Relaxed structures: P-3m1 Rb2PtC2(10-10) on Fm-3m MgS(100)

1 cell of Rb2PtC2(10-10) on 2 of MgS(100), with [1-210] along [001]; the film is strained by −0.2% and −3.2% in the plane and +2.3% along its normal. The learned potential PET-MAD placed the film on the substrate, for up to three pairs of terminations. DFT then relaxed up to 6 Å on each side of the interface, with the rest of the substrate held and the rest of the film rigid, and the same atoms of each slab alone.

The interface (10 C, 14 Mg, 5 Pt, 10 Rb and 14 S atoms), relaxed in r2SCAN+rVV10:
53
Lattice="3.6629 3.6629 0 -3.6629 3.6629 0 0 0 56" pbc="T T F"
S -1.833 5.491 7.566
S 1.83 5.491 7.566
Mg -0.003 3.662 7.749
Mg 3.66 3.662 7.749
Mg 1.831 1.831 10.177
Mg 1.831 5.494 10.177
S -0.001 3.66 10.257
S -0.001 7.323 10.257
Mg 0 0 12.821
S -1.831 1.832 12.821
S 1.831 1.831 12.821
Mg 0 3.663 12.821
S 0 0 15.411
Mg -1.831 1.831 15.411
Mg 1.831 1.831 15.411
S 0 3.663 15.411
Mg 0 0 18.001
S -1.831 1.831 18.001
S 1.831 1.831 18.001
Mg 0 3.663 18.001
Mg -1.822 1.832 20.649
Mg 1.819 1.829 20.644
S 0 3.67 20.576
S -0.003 7.317 20.594
Mg 0.001 3.7 23.065
Mg -0.009 7.289 23.124
S -1.812 1.834 23.278
S 1.808 1.827 23.277
Rb 0.179 2.122 26.543
C 1.852 4.115 28.017
C 0.956 5.012 27.973
Pt -0.425 6.395 27.979
Rb -1.279 3.582 29.633
Rb 2.189 3.773 31.125
C 0.063 2.261 32.748
C -0.896 3.09 32.732
Pt -2.251 4.507 32.738
Rb 0.616 5.296 34.344
Rb 0.385 1.885 35.873
C 1.894 4.092 37.49
C 0.935 4.921 37.474
Pt -0.419 6.339 37.48
Rb -1.216 3.465 39.086
Rb 2.217 3.716 40.615
C 0.063 2.261 42.232
C -0.896 3.09 42.216
Pt -2.251 4.507 42.221
Rb 0.621 5.263 43.821
Rb 0.443 1.778 45.284
C 1.829 4.057 46.91
C 0.937 4.952 46.877
Pt -0.455 6.335 46.926
Rb -0.958 3.184 48.401

The strained slab of P-3m1 Rb2PtC2(10-10) alone (10 C, 5 Pt and 10 Rb atoms), relaxed in r2SCAN+rVV10:
25
Lattice="3.6629 3.6629 0 -3.6629 3.6629 0 0 0 35.84" pbc="T T F"
Rb 0.193 2.111 6.967
C 1.019 4.948 8.425
Pt -0.364 6.331 8.426
C 1.916 4.051 8.464
Rb -1.245 3.549 10.085
Rb 2.215 3.749 11.561
C 0.077 2.249 13.182
C -0.881 3.078 13.166
Pt -2.236 4.495 13.172
Rb 0.63 5.284 14.778
Rb 0.4 1.873 16.307
C 1.909 4.08 17.924
C 0.95 4.909 17.908
Pt -0.405 6.326 17.913
Rb -1.201 3.453 19.52
Rb 2.231 3.704 21.049
C -0.881 3.078 22.65
C 0.077 2.249 22.666
Pt -2.236 4.495 22.655
Rb 0.636 5.251 24.255
Rb 0.458 1.766 25.718
C 1.843 4.045 27.344
C 0.951 4.94 27.311
Pt -0.441 6.323 27.36
Rb -0.944 3.172 28.834
